Relaxed point defects in SiGe3 (P3m1)

Each is one defect in a periodic cell, named by the atoms that it adds and removes. Nearby atoms may have rearranged, and its site needn't be the most stable one. Unless it was free, the lattice is the bulk crystal's, which may come from another functional.

One Ge vacancy (Ge35Si12, charge +2), loosely relaxed in r2SCAN+rVV10:
47
Lattice="7.8729 0 -6.507 -3.9365 6.8181 -6.507 3.9365 6.8181 6.507" pbc="T T T"
Ge 2.131 8.003 -9.812
Ge 5.562 8.325 -9.784
Ge 3.916 4.536 -7.294
Ge 1.984 7.964 -7.31
Ge 5.854 7.999 -7.288
Si 3.912 2.274 -6.486
Si -1.975 5.715 -6.467
Si 1.965 5.687 -6.52
Si 5.896 5.69 -6.541
Si 7.861 9.106 -6.514
Si 5.897 12.475 -6.533
Si 7.828 2.29 -6.417
Si 3.919 9.089 -6.42
Ge 4.005 2.264 -4.08
Ge 6.016 5.529 -4.117
Ge 1.98 5.706 -4.103
Ge -2.068 5.872 -4.056
Ge -0.048 9.127 -4.114
Ge 7.871 9.081 -4.093
Ge 5.915 12.527 -4.121
Ge 3.937 9.072 -4.035
Ge 8.057 4.096 -3.338
Ge 3.947 4.54 -3.27
Ge -0.032 4.611 -3.262
Ge 7.859 11.355 -3.253
Ge 1.967 1.14 -3.218
Ge 5.95 7.864 -3.235
Ge 9.847 7.906 -3.241
Ge 1.904 7.961 -3.216
Ge 0.051 11.361 -3.228
Ge 3.934 11.382 -3.198
Ge 7.874 4.48 -0.844
Ge -0.002 4.553 -0.767
Ge 3.933 4.554 -0.815
Ge 5.9 7.945 -0.787
Ge 9.802 7.949 -0.75
Ge 1.943 7.964 -0.774
Ge 0.011 11.379 -0.775
Ge 3.922 11.382 -0.756
Ge 1.941 1.168 -0.739
Si 3.948 2.292 -0.018
Si 1.986 5.692 -0.007
Si 5.916 5.665 -0.045
Si 3.926 9.094 -0.006
Ge 2.02 5.626 2.396
Ge 5.925 5.69 2.367
Ge 3.925 9.119 2.398

One Ge vacancy (Ge35Si12, charge -2), loosely relaxed in r2SCAN+rVV10:
47
Lattice="7.8729 0 -6.507 -3.9365 6.8181 -6.507 3.9365 6.8181 6.507" pbc="T T T"
Ge 4.064 4.69 -9.754
Ge 2.148 7.99 -9.752
Ge 5.891 7.945 -7.616
Ge 3.971 4.581 -7.286
Ge 1.984 7.976 -7.27
Si 3.953 2.289 -6.505
Si 7.897 2.29 -6.451
Si 1.974 5.679 -6.501
Si 5.921 5.769 -6.474
Si -0.059 9.043 -6.487
Si 4.013 9.045 -6.479
Si 7.782 9.054 -6.479
Si 5.905 12.492 -6.499
Si -1.972 5.706 -6.444
Ge 4.034 2.256 -4.1
Ge 1.956 5.67 -4.083
Ge 5.933 5.686 -4.064
Ge -0.476 8.807 -4.067
Ge 3.856 9.083 -4.077
Ge 7.892 9.184 -4.072
Ge 5.938 12.52 -4.087
Ge 8.364 2.114 -4.022
Ge -1.868 6.212 -4.009
Ge 7.874 4.433 -3.258
Ge -0.095 4.604 -3.276
Ge 3.929 4.54 -3.232
Ge 9.84 7.945 -3.231
Ge 1.776 7.959 -3.249
Ge 5.879 7.986 -3.206
Ge -0.084 11.186 -3.25
Ge 3.934 11.362 -3.23
Ge 1.928 1.119 -0.886
Ge -0.031 4.547 -0.796
Ge 3.907 4.525 -0.767
Ge 7.878 4.511 -0.784
Ge 1.912 7.962 -0.784
Ge 5.893 7.955 -0.755
Ge 9.862 7.961 -0.771
Ge 0.004 11.34 -0.77
Ge 3.915 11.388 -0.778
Si 5.902 5.649 0.001
Si 1.942 5.682 0.014
Si 3.9 9.098 -0.006
Ge 5.854 5.595 2.398
Ge 1.948 5.67 2.431
Ge 3.925 9.124 2.397
Ge 5.91 7.911 3.188

One Ge vacancy (Ge35Si12, charge -4), loosely relaxed in r2SCAN+rVV10:
47
Lattice="7.8729 0 -6.507 -3.9365 6.8181 -6.507 3.9365 6.8181 6.507" pbc="T T T"
Ge 4.06 4.631 -9.783
Ge 2.116 8.003 -9.78
Ge 5.877 7.925 -7.598
Ge 3.936 4.561 -7.293
Ge 1.954 7.973 -7.29
Si 3.927 2.275 -6.492
Si 1.941 5.675 -6.493
Si 5.884 5.745 -6.478
Si 3.986 9.015 -6.484
Si 7.77 9.035 -6.498
Si 5.883 12.47 -6.484
Si 7.875 2.267 -6.438
Si -2.012 5.694 -6.413
Si -0.044 9.049 -6.426
Ge 3.976 2.259 -4.082
Ge 1.907 5.682 -4.067
Ge 5.92 5.652 -4.065
Ge 3.865 9.044 -4.07
Ge 7.868 9.121 -4.083
Ge 5.906 12.495 -4.056
Ge 8.304 2.029 -4
Ge -1.983 6.214 -3.96
Ge -0.526 8.801 -3.97
Ge 7.88 4.388 -3.273
Ge -0.143 4.628 -3.276
Ge 1.801 7.995 -3.278
Ge -0.039 11.206 -3.282
Ge 3.909 4.543 -3.243
Ge 9.822 7.932 -3.238
Ge 5.901 7.95 -3.22
Ge 3.914 11.349 -3.246
Ge 1.946 1.126 -0.835
Ge -0.051 4.532 -0.789
Ge 3.899 4.5 -0.773
Ge 7.863 4.493 -0.786
Ge 1.915 7.949 -0.796
Ge 5.886 7.943 -0.757
Ge 9.843 7.946 -0.767
Ge -0.003 11.34 -0.786
Ge 3.882 11.379 -0.773
Si 5.883 5.638 0.008
Si 1.929 5.666 0.015
Si 3.89 9.083 0.006
Ge 1.943 5.641 2.44
Ge 5.833 5.643 2.422
Ge 3.898 9.127 2.421
Ge 5.893 7.958 3.225

One Ge vacancy (Ge35Si12, charge -3, atomic moments summing to 0.6 μB), loosely relaxed in r2SCAN+rVV10:
47
Lattice="7.8729 0 -6.507 -3.9365 6.8181 -6.507 3.9365 6.8181 6.507" pbc="T T T"
Ge 4.076 4.673 -9.771
Ge 2.144 8.002 -9.769
Ge 5.895 7.942 -7.608
Ge 3.963 4.577 -7.293
Ge 1.98 7.977 -7.283
Si 3.948 2.287 -6.502
Si 1.966 5.681 -6.499
Si 5.911 5.762 -6.481
Si 4.007 9.036 -6.485
Si -0.044 9.05 -6.469
Si 7.784 9.052 -6.49
Si 5.902 12.488 -6.494
Si 7.892 2.283 -6.446
Si -1.983 5.704 -6.432
Ge 4.015 2.259 -4.094
Ge 1.944 5.679 -4.076
Ge 5.936 5.676 -4.068
Ge 3.866 9.07 -4.076
Ge 7.888 9.164 -4.078
Ge 5.932 12.513 -4.074
Ge 8.347 2.078 -4.01
Ge -1.91 6.219 -3.99
Ge -0.477 8.818 -4.033
Ge 7.886 4.419 -3.268
Ge -0.106 4.621 -3.278
Ge 1.8 7.979 -3.262
Ge -0.056 11.206 -3.265
Ge 3.932 4.545 -3.242
Ge 9.839 7.946 -3.24
Ge 5.898 7.976 -3.217
Ge 3.936 11.361 -3.241
Ge 1.942 1.126 -0.865
Ge -0.032 4.544 -0.794
Ge 3.914 4.521 -0.774
Ge 7.88 4.509 -0.787
Ge 1.922 7.961 -0.789
Ge 5.897 7.956 -0.76
Ge 9.861 7.96 -0.774
Ge 0.009 11.347 -0.779
Ge 3.908 11.388 -0.778
Si 1.944 5.679 0.01
Si 5.902 5.65 0.002
Si 3.904 9.096 -0.001
Ge 5.853 5.618 2.407
Ge 1.952 5.663 2.432
Ge 3.921 9.13 2.408
Ge 5.911 7.936 3.202

One Si vacancy (Ge36Si11, charge -2), loosely relaxed in r2SCAN+rVV10:
47
Lattice="7.8729 0 -6.507 -3.9365 6.8181 -6.507 3.9365 6.8181 6.507" pbc="T T T"
Ge 3.957 4.562 -9.738
Ge 5.798 7.981 -9.738
Ge 3.963 4.567 -7.267
Ge 5.882 7.95 -7.271
Ge 1.912 7.984 -7.294
Si 4.063 2.271 -6.499
Si 1.977 5.688 -6.499
Si 5.983 5.666 -6.512
Si -1.957 5.754 -6.52
Si 3.923 9.12 -6.461
Ge 7.925 2.287 -4.574
Ge 3.951 2.263 -4.083
Ge -1.938 5.699 -4.102
Ge 1.953 5.663 -4.09
Ge 5.942 5.663 -4.094
Ge -0.043 9.068 -4.102
Ge 3.94 9.097 -4.067
Ge 7.899 9.106 -4.087
Ge 5.927 12.538 -4.097
Ge 6.009 1.203 -3.262
Ge 0 11.351 -3.251
Ge 7.868 4.413 -3.239
Ge -0.017 4.533 -3.161
Ge 3.945 4.549 -3.236
Ge 1.946 7.944 -3.238
Ge 5.93 7.941 -3.236
Ge 3.943 11.39 -3.243
Ge 1.961 1.133 -3.144
Ge 3.898 4.533 -0.771
Ge 7.894 4.582 -0.778
Ge 1.95 7.889 -0.782
Ge 5.969 7.955 -0.788
Ge 0.023 11.368 -0.779
Ge 3.924 11.374 -0.789
Ge 1.565 1.268 -0.651
Ge -0.076 4.168 -0.666
Ge 10.148 8.115 -0.736
Si 3.798 2.234 -0.006
Si 1.869 5.594 0.006
Si 5.908 5.68 0.009
Si 9.9 5.772 0
Si 0.008 9.096 0.011
Si 3.961 9.071 -0.03
Ge 1.934 5.669 2.42
Ge 5.899 5.712 2.409
Ge 3.972 9.106 2.36
Ge 2.007 7.952 3.302

One Si vacancy (Ge36Si11, charge -4), loosely relaxed in r2SCAN+rVV10:
47
Lattice="7.8729 0 -6.507 -3.9365 6.8181 -6.507 3.9365 6.8181 6.507" pbc="T T T"
Ge 3.956 4.561 -9.753
Ge 5.837 7.993 -9.744
Ge 3.963 4.532 -7.27
Ge 5.896 7.93 -7.272
Ge 1.944 7.967 -7.297
Si 5.994 5.623 -6.529
Si 1.979 5.68 -6.511
Si -1.977 5.796 -6.532
Si 3.922 9.081 -6.484
Si 7.864 9.103 -6.507
Ge 7.919 2.269 -4.494
Ge 3.941 2.243 -4.105
Ge 5.942 5.647 -4.101
Ge -1.942 5.7 -4.106
Ge 1.954 5.659 -4.092
Ge -0.024 9.075 -4.096
Ge 3.938 9.086 -4.08
Ge 7.906 9.091 -4.093
Ge 5.91 12.53 -4.108
Ge 6.018 1.201 -3.277
Ge 7.899 4.427 -3.247
Ge -0.006 4.535 -3.166
Ge 3.955 4.535 -3.24
Ge 1.964 7.946 -3.235
Ge 5.932 7.938 -3.247
Ge 9.869 7.952 -3.17
Ge 3.946 11.38 -3.247
Ge 1.978 1.159 -3.141
Ge 3.914 4.531 -0.754
Ge 7.896 4.555 -0.775
Ge 1.95 7.927 -0.771
Ge 5.918 7.973 -0.78
Ge 0 11.402 -0.768
Ge 3.912 11.386 -0.778
Ge -0.012 4.154 -0.659
Ge 10.167 8.151 -0.664
Ge 1.59 1.349 -0.625
Si 3.832 2.207 -0.018
Si 1.863 5.615 -0.016
Si 5.903 5.678 -0.002
Si 9.83 5.778 -0.028
Si 7.946 9.031 -0.034
Si 3.915 9.092 -0.014
Ge 1.934 5.69 2.407
Ge 5.898 5.722 2.415
Ge 3.944 9.087 2.388
Ge 3.938 4.552 3.257

One Si vacancy (Ge36Si11, charge -1, atomic moments summing to 0.6 μB), loosely relaxed in r2SCAN+rVV10:
47
Lattice="7.8729 0 -6.507 -3.9365 6.8181 -6.507 3.9365 6.8181 6.507" pbc="T T T"
Ge 5.812 7.992 -9.804
Ge 3.949 4.561 -9.736
Ge 3.954 4.551 -7.265
Ge 1.909 7.982 -7.298
Ge 5.871 7.97 -7.314
Si 4.068 2.259 -6.493
Si -1.948 5.726 -6.509
Si 1.968 5.682 -6.501
Si 5.952 5.686 -6.519
Si 3.918 9.123 -6.486
Ge 7.862 2.348 -4.529
Ge 3.942 2.266 -4.083
Ge -1.941 5.685 -4.085
Ge 1.948 5.662 -4.076
Ge 5.925 5.684 -4.101
Ge -0.029 9.08 -4.117
Ge 3.936 9.098 -4.084
Ge 7.894 9.096 -4.077
Ge 5.919 12.531 -4.101
Ge 5.984 1.193 -3.276
Ge 1.976 1.115 -3.154
Ge 3.948 4.549 -3.239
Ge 7.865 4.465 -3.242
Ge 1.952 7.946 -3.242
Ge 5.919 7.95 -3.236
Ge 0.005 11.349 -3.238
Ge 3.94 11.385 -3.248
Ge -0.004 4.507 -3.139
Ge 3.903 4.533 -0.775
Ge 7.879 4.58 -0.786
Ge 1.971 7.916 -0.784
Ge 5.969 7.944 -0.786
Ge 0.033 11.346 -0.767
Ge 3.931 11.365 -0.792
Ge 1.588 1.228 -0.684
Ge 10.128 8.04 -0.722
Ge -0.041 4.272 -0.611
Si 3.799 2.24 -0.019
Si 1.917 5.639 0.023
Si 5.902 5.674 0.007
Si 9.896 5.72 -0.001
Si 0.008 9.078 0.007
Si 3.977 9.075 -0.014
Ge 1.952 5.681 2.439
Ge 5.896 5.7 2.407
Ge 3.979 9.092 2.381
Ge 2.016 7.958 3.309

One Si vacancy (Ge36Si11, charge -3, atomic moments summing to 0.6 μB), loosely relaxed in r2SCAN+rVV10:
47
Lattice="7.8729 0 -6.507 -3.9365 6.8181 -6.507 3.9365 6.8181 6.507" pbc="T T T"
Ge 3.96 4.564 -9.745
Ge 5.822 7.986 -9.742
Ge 3.963 4.558 -7.268
Ge 5.889 7.942 -7.272
Ge 1.924 7.979 -7.293
Si 4.036 2.251 -6.517
Si 5.99 5.647 -6.52
Si 1.976 5.687 -6.504
Si -1.967 5.776 -6.528
Si 3.923 9.106 -6.473
Si 7.874 9.096 -6.501
Ge 7.917 2.274 -4.522
Ge 3.944 2.251 -4.092
Ge -1.939 5.7 -4.105
Ge 1.953 5.66 -4.09
Ge 5.942 5.653 -4.097
Ge -0.033 9.069 -4.097
Ge 3.939 9.091 -4.073
Ge 7.9 9.101 -4.089
Ge 5.918 12.533 -4.097
Ge 6.012 1.202 -3.267
Ge 0.003 11.358 -3.25
Ge 7.887 4.422 -3.243
Ge -0.01 4.537 -3.164
Ge 3.952 4.541 -3.238
Ge 1.959 7.944 -3.238
Ge 5.932 7.938 -3.244
Ge 3.945 11.384 -3.246
Ge 1.969 1.144 -3.146
Ge 3.902 4.532 -0.762
Ge 7.896 4.574 -0.777
Ge 1.954 7.907 -0.777
Ge 5.949 7.962 -0.786
Ge 0.015 11.38 -0.773
Ge 3.918 11.381 -0.783
Ge -0.048 4.156 -0.663
Ge 10.149 8.126 -0.71
Ge 1.568 1.309 -0.642
Si 3.808 2.221 -0.01
Si 1.862 5.604 -0.004
Si 5.903 5.679 0.004
Si 9.871 5.771 -0.009
Si 3.944 9.082 -0.023
Ge 1.936 5.678 2.416
Ge 5.898 5.714 2.412
Ge 3.96 9.1 2.373
Ge 2.005 7.956 3.31

One interstitial Ge atom (Ge37Si12, charge +2), relaxed in r2SCAN+rVV10:
49
Lattice="7.8729 0 -6.507 -3.9365 6.8181 -6.507 3.9365 6.8181 6.507" pbc="T T T"
Ge 3.937 4.509 -7.344
Ge 1.933 7.974 -7.343
Ge 5.934 7.969 -7.327
Si 1.91 5.644 -6.578
Si 5.948 5.639 -6.55
Si 3.926 9.144 -6.562
Ge 3.899 6.811 -5.304
Ge 3.943 2.248 -4.142
Ge 7.895 2.254 -4.126
Ge 1.884 5.627 -4.067
Ge 5.976 5.63 -4.089
Ge -1.995 5.688 -4.131
Ge -0.01 9.106 -4.126
Ge 7.91 9.091 -4.133
Ge 3.935 9.19 -4.097
Ge 5.911 12.499 -4.128
Ge 5.926 1.136 -3.293
Ge 1.985 1.152 -3.27
Ge -0.091 4.484 -3.252
Ge 3.947 4.504 -3.26
Ge 7.964 4.501 -3.256
Ge -1.948 7.947 -3.273
Ge 1.953 7.974 -3.26
Ge 5.945 7.973 -3.278
Ge 7.87 11.362 -3.284
Ge 3.925 11.465 -3.26
Ge 1.975 1.132 -0.822
Ge 0.041 4.497 -0.812
Ge 3.938 4.548 -0.803
Ge 7.871 4.611 -0.818
Ge 1.969 7.941 -0.808
Ge 5.901 7.961 -0.824
Ge 9.85 7.951 -0.819
Ge 3.865 11.331 -0.822
Ge -0.009 11.374 -0.829
Si 0.008 2.242 -0.019
Si 3.911 2.276 -0.015
Si 1.966 5.673 -0.035
Si 5.894 5.696 -0.034
Si 9.846 5.683 -0.024
Si 0.019 9.109 -0.028
Si 3.93 9.068 -0.032
Si 7.877 9.064 -0.032
Si 1.938 12.505 -0.02
Ge 1.982 5.687 2.369
Ge 5.885 5.714 2.367
Ge 3.941 9.057 2.366
Ge 3.951 4.554 3.23
Ge 1.988 7.941 3.24

One interstitial Ge atom (Ge37Si12, charge -2), relaxed in r2SCAN+rVV10:
49
Lattice="7.8729 0 -6.507 -3.9365 6.8181 -6.507 3.9365 6.8181 6.507" pbc="T T T"
Ge 3.785 7.572 -11.122
Ge 3.861 4.575 -9.742
Ge 1.887 7.879 -9.675
Ge 3.899 4.575 -7.279
Ge 5.849 7.999 -7.264
Ge 1.929 7.983 -7.226
Si 3.909 2.299 -6.508
Si 1.935 5.698 -6.476
Si 5.891 5.701 -6.533
Si 3.893 9.106 -6.457
Si 7.831 9.13 -6.495
Si -2.04 5.741 -6.438
Ge 3.956 2.274 -4.106
Ge 1.974 5.671 -4.09
Ge 5.89 5.695 -4.12
Ge 3.952 9.01 -4.067
Ge 0.1 9.113 -4.059
Ge 7.861 9.116 -4.093
Ge -1.97 5.65 -4.042
Ge 5.672 12.409 -4.005
Ge 2.019 1.118 -3.265
Ge 0.031 4.537 -3.242
Ge 3.94 4.547 -3.242
Ge 7.822 4.579 -3.189
Ge 2.028 7.915 -3.201
Ge 5.944 7.93 -3.217
Ge -1.907 7.95 -3.215
Ge 3.784 11.231 -3.158
Ge 1.984 1.171 -0.828
Ge 0.013 4.577 -0.798
Ge 3.916 4.592 -0.771
Ge 7.854 4.563 -0.752
Ge 5.887 7.974 -0.763
Ge 9.807 7.998 -0.802
Ge 1.946 7.988 -0.738
Ge -0.058 11.426 -0.74
Ge 3.869 11.397 -0.712
Si 0.007 2.285 -0.056
Si 5.886 5.696 0.021
Si 3.92 9.12 0.039
Si 3.899 2.331 0.061
Si 1.949 5.714 0.069
Si 9.784 5.739 0.084
Ge 1.19 3.092 1.927
Ge 5.878 5.672 2.41
Ge 4 9.111 2.43
Ge 1.91 5.813 2.47
Ge 3.888 4.608 3.294
Ge 1.986 8.074 3.261

One interstitial Ge atom (Ge37Si12, charge -4), loosely relaxed in r2SCAN+rVV10:
49
Lattice="7.8729 0 -6.507 -3.9365 6.8181 -6.507 3.9365 6.8181 6.507" pbc="T T T"
Ge 3.575 5.958 -10.805
Ge 2.236 7.801 -9.731
Ge 2.045 7.885 -7.283
Ge 5.98 8.003 -7.316
Ge 3.956 4.488 -7.242
Si -1.84 5.728 -6.516
Si 5.909 5.71 -6.521
Si 0.1 9.111 -6.529
Si 3.982 9.108 -6.533
Si 3.981 2.247 -6.409
Si 2.039 5.653 -6.392
Si 6.08 12.553 -6.389
Ge 8.012 2.339 -4.09
Ge 5.789 5.62 -4.123
Ge -1.889 5.748 -4.136
Ge 4.019 9.023 -4.111
Ge 7.902 9.07 -4.052
Ge 0.111 9.228 -4.131
Ge 4.072 2.317 -4.018
Ge 1.903 5.757 -4.024
Ge 2.075 1.127 -3.288
Ge 7.789 4.6 -3.252
Ge -1.778 8.032 -3.268
Ge -0.017 4.536 -3.209
Ge 3.819 4.581 -3.201
Ge 5.963 7.842 -3.244
Ge 2.006 8.032 -3.224
Ge 4.199 11.24 -3.172
Ge 6.854 10.959 -2.933
Ge 2.061 1.168 -0.826
Ge 4.016 4.6 -0.757
Ge 7.999 4.593 -0.8
Ge 5.964 7.933 -0.756
Ge 2.004 8 -0.758
Ge 0.095 11.397 -0.792
Ge 4.028 11.365 -0.754
Ge 0.038 4.578 -0.749
Ge 9.924 7.983 -0.749
Si 0.106 2.29 0.029
Si 2.003 5.712 0.023
Si 3.99 9.093 0.028
Si 6.013 5.664 0.078
Si 0.046 9.134 0.051
Ge 8.513 6.36 1.921
Ge 1.857 5.77 2.428
Ge 4.01 9.1 2.429
Ge 5.914 5.593 2.497
Ge 3.845 4.631 3.253
Ge 2.02 8.019 3.303

One interstitial Ge atom (Ge37Si12, charge -1, atomic moments summing to 0.5 μB), relaxed in r2SCAN+rVV10:
49
Lattice="7.8729 0 -6.507 -3.9365 6.8181 -6.507 3.9365 6.8181 6.507" pbc="T T T"
Ge 3.812 7.593 -11.106
Ge 3.867 4.573 -9.744
Ge 1.898 7.899 -9.674
Ge 3.905 4.576 -7.28
Ge 5.853 8.003 -7.266
Ge 1.924 7.968 -7.232
Si 3.905 2.305 -6.493
Si -2.027 5.722 -6.466
Si 1.933 5.689 -6.48
Si 5.88 5.714 -6.514
Si 3.885 9.105 -6.47
Si 7.838 9.126 -6.497
Ge 3.962 2.292 -4.096
Ge -1.973 5.634 -4.074
Ge 1.958 5.676 -4.083
Ge 5.884 5.703 -4.105
Ge 3.933 9.021 -4.07
Ge 0.09 9.124 -4.062
Ge 7.868 9.119 -4.093
Ge 5.695 12.427 -4.009
Ge 2.032 1.121 -3.264
Ge 0.024 4.536 -3.232
Ge 3.934 4.561 -3.227
Ge 7.83 4.594 -3.194
Ge -1.883 7.929 -3.212
Ge 2.014 7.918 -3.192
Ge 5.935 7.95 -3.22
Ge 3.804 11.249 -3.175
Ge 1.986 1.157 -0.83
Ge -0.013 4.587 -0.788
Ge 3.91 4.588 -0.76
Ge 7.854 4.558 -0.756
Ge 5.885 7.978 -0.761
Ge 9.787 7.984 -0.789
Ge 1.943 7.975 -0.735
Ge -0.055 11.416 -0.743
Ge 3.879 11.378 -0.729
Si 0 2.274 -0.073
Si 3.901 2.319 0.049
Si 5.888 5.695 0.017
Si 3.914 9.109 0.045
Si 1.939 5.699 0.075
Si 9.783 5.721 0.078
Ge 1.188 3.094 1.9
Ge 5.876 5.673 2.412
Ge 3.998 9.104 2.442
Ge 1.916 5.821 2.482
Ge 3.89 4.613 3.299
Ge 1.989 8.075 3.277

One interstitial Ge atom (Ge37Si12, charge -3, atomic moments summing to 0.5 μB), loosely relaxed in r2SCAN+rVV10:
49
Lattice="7.8729 0 -6.507 -3.9365 6.8181 -6.507 3.9365 6.8181 6.507" pbc="T T T"
Ge 3.495 6.034 -10.862
Ge 2.116 7.945 -9.737
Ge 3.964 4.519 -7.269
Ge 2.045 7.914 -7.274
Ge 5.98 7.975 -7.308
Si -1.852 5.723 -6.494
Si 5.936 5.688 -6.52
Si 0.089 9.112 -6.514
Si 3.996 9.103 -6.514
Si 6.055 12.562 -6.454
Si 3.986 2.269 -6.44
Si 2.043 5.661 -6.411
Ge 3.978 2.318 -4.051
Ge 8.012 2.314 -4.081
Ge 5.876 5.621 -4.113
Ge -1.94 5.675 -4.095
Ge 4.019 9.029 -4.092
Ge 7.903 9.124 -4.061
Ge 0.08 9.172 -4.111
Ge 1.953 5.734 -4.026
Ge 5.995 7.858 -3.25
Ge -1.791 7.958 -3.266
Ge 0.033 4.541 -3.204
Ge 3.901 4.584 -3.199
Ge 7.854 4.583 -3.234
Ge 2.012 8.012 -3.211
Ge 4.168 11.26 -3.169
Ge 6.837 11.014 -2.952
Ge 2.064 1.155 -0.809
Ge 0.06 4.56 -0.752
Ge 7.97 4.582 -0.779
Ge 5.972 7.942 -0.765
Ge 9.925 8.003 -0.778
Ge 0.098 11.384 -0.785
Ge 4.021 4.596 -0.749
Ge 2.014 7.994 -0.746
Ge 4.017 11.378 -0.745
Si 0.104 2.279 0.028
Si 2.01 5.705 0.031
Si 0.043 9.121 0.046
Si 4.006 9.101 0.022
Si 6 5.677 0.091
Ge 8.534 6.364 1.903
Ge 1.904 5.765 2.436
Ge 4.017 9.11 2.426
Ge 5.9 5.554 2.51
Ge 5.971 7.905 3.24
Ge 3.862 4.588 3.269
Ge 2.022 8.033 3.278

One interstitial Ge atom (Ge37Si12, charge -5, atomic moments summing to 0.5 μB), loosely relaxed in r2SCAN+rVV10:
49
Lattice="7.8729 0 -6.507 -3.9365 6.8181 -6.507 3.9365 6.8181 6.507" pbc="T T T"
Ge 4.092 6.099 -10.992
Ge 2.017 7.991 -7.281
Ge 5.921 7.991 -7.264
Ge 3.969 4.547 -7.149
Si 0.04 9.122 -6.482
Si 3.965 9.165 -6.489
Si 3.944 2.258 -6.396
Si 2.034 5.741 -6.387
Si 5.919 5.732 -6.405
Si 7.873 9.168 -6.427
Si 6.119 12.632 -6.385
Ge -0.119 9.023 -4.092
Ge 4.03 9.109 -4.083
Ge 3.906 2.301 -3.998
Ge 8.066 2.333 -4.016
Ge 5.79 5.615 -4.016
Ge 1.94 5.865 -3.997
Ge 7.879 9.108 -4.009
Ge 6.016 1.198 -3.261
Ge 7.801 4.612 -3.196
Ge -0.153 4.831 -3.241
Ge -1.93 7.533 -3.231
Ge 5.935 7.864 -3.176
Ge 1.985 8.173 -3.182
Ge 4.763 11.216 -3.182
Ge 3.799 4.577 -3.136
Ge 7.214 11.209 -2.977
Ge 0.019 11.376 -0.922
Ge 4.12 11.398 -0.891
Ge 2.031 1.179 -0.816
Ge 0.001 4.606 -0.753
Ge 9.911 8.046 -0.753
Ge 3.985 4.631 -0.679
Ge 7.978 4.663 -0.743
Ge 5.898 7.955 -0.691
Ge 1.988 8.072 -0.713
Si 2.102 12.457 -0.298
Si 1.951 5.767 0.031
Si 0.097 2.32 0.069
Si 3.954 9.209 0.106
Si 5.992 5.701 0.174
Ge 1.936 11.223 1.681
Ge 8.617 6.369 1.95
Ge 1.823 5.809 2.426
Ge 4.047 9.263 2.507
Ge 5.959 5.425 2.584
Ge 3.757 4.535 3.142
Ge 5.904 7.83 3.223
Ge 2.051 8.068 3.288

One interstitial Si atom (Ge36Si13, charge +2), relaxed in r2SCAN+rVV10:
49
Lattice="7.8729 0 -6.507 -3.9365 6.8181 -6.507 3.9365 6.8181 6.507" pbc="T T T"
Ge 5.839 7.839 -9.827
Ge 5.926 10.268 -8.761
Ge 3.879 4.51 -7.338
Ge 1.91 7.907 -7.33
Ge 5.855 7.881 -7.306
Si 5.847 5.598 -6.554
Si 7.827 2.239 -6.487
Si 1.926 5.641 -6.532
Si -1.938 5.691 -6.535
Si 7.848 9.043 -6.529
Si 3.86 9.05 -6.537
Ge 5.768 5.72 -4.169
Si 7.798 2.23 -4.119
Ge 3.896 2.265 -4.13
Ge -1.99 5.558 -4.147
Ge 1.922 5.643 -4.129
Ge -0.009 9.037 -4.147
Ge 3.87 9.075 -4.136
Ge 7.828 9.057 -4.123
Ge 5.886 12.476 -4.138
Ge 5.868 1.12 -3.283
Ge -0.015 4.488 -3.256
Ge 3.896 4.521 -3.264
Ge 7.726 4.543 -3.332
Ge 1.946 7.902 -3.26
Ge 5.849 7.961 -3.284
Ge 3.944 11.334 -3.276
Ge 7.836 11.33 -3.282
Ge 1.938 1.162 -3.249
Ge 9.804 7.952 -3.241
Ge 1.924 1.139 -0.801
Ge -0.045 4.497 -0.803
Ge 3.888 4.53 -0.808
Ge 7.765 4.547 -0.805
Ge 1.937 7.918 -0.816
Ge 9.792 7.948 -0.793
Ge 5.844 7.965 -0.835
Ge 3.916 11.33 -0.831
Ge 0.024 11.37 -0.765
Si 3.895 2.258 -0.045
Si 1.912 5.641 -0.037
Si 5.815 5.712 -0.046
Si 9.79 5.671 -0.033
Si 3.879 9.067 -0.026
Si 7.811 9.065 -0.025
Ge 5.999 5.747 2.341
Ge 1.925 5.689 2.376
Ge 3.888 9.049 2.375
Ge 4.043 4.582 3.154

One interstitial Si atom (Ge36Si13, charge -2), relaxed in r2SCAN+rVV10:
49
Lattice="7.8729 0 -6.507 -3.9365 6.8181 -6.507 3.9365 6.8181 6.507" pbc="T T T"
Si 3.823 7.636 -11.076
Ge 3.873 4.573 -9.746
Ge 1.938 7.913 -9.699
Ge 3.9 4.57 -7.278
Ge 5.835 7.991 -7.271
Ge 1.925 7.977 -7.239
Si 7.853 2.228 -6.516
Si 3.901 2.293 -6.505
Si 1.934 5.695 -6.478
Si 5.893 5.696 -6.531
Si 3.885 9.101 -6.459
Si 7.825 9.121 -6.509
Si -2.05 5.737 -6.439
Ge 3.968 2.282 -4.101
Ge 1.978 5.677 -4.09
Ge 5.896 5.701 -4.117
Ge 3.939 9.021 -4.064
Ge 0.055 9.109 -4.06
Ge 7.862 9.115 -4.101
Ge -1.959 5.631 -4.046
Ge 5.711 12.439 -4.015
Ge 2.028 1.115 -3.265
Ge 0.045 4.532 -3.231
Ge 3.946 4.557 -3.24
Ge 7.843 4.615 -3.182
Ge -1.949 7.923 -3.221
Ge 2.007 7.927 -3.209
Ge 5.939 7.938 -3.222
Ge 3.817 11.251 -3.168
Ge 1.968 1.165 -0.824
Ge 0.004 4.536 -0.783
Ge 3.908 4.589 -0.767
Ge 5.883 7.968 -0.766
Ge 9.79 7.985 -0.805
Ge 7.851 4.559 -0.747
Ge 1.937 7.977 -0.746
Ge -0.06 11.419 -0.742
Ge 3.864 11.397 -0.719
Si 5.884 5.692 0.024
Si 3.913 9.116 0.031
Si 3.89 2.323 0.054
Si 1.933 5.7 0.07
Si 9.78 5.729 0.077
Ge 1.187 3.117 1.927
Ge 5.889 5.664 2.413
Ge 4.013 9.113 2.424
Ge 1.928 5.835 2.474
Ge 3.894 4.608 3.295
Ge 1.995 8.094 3.261
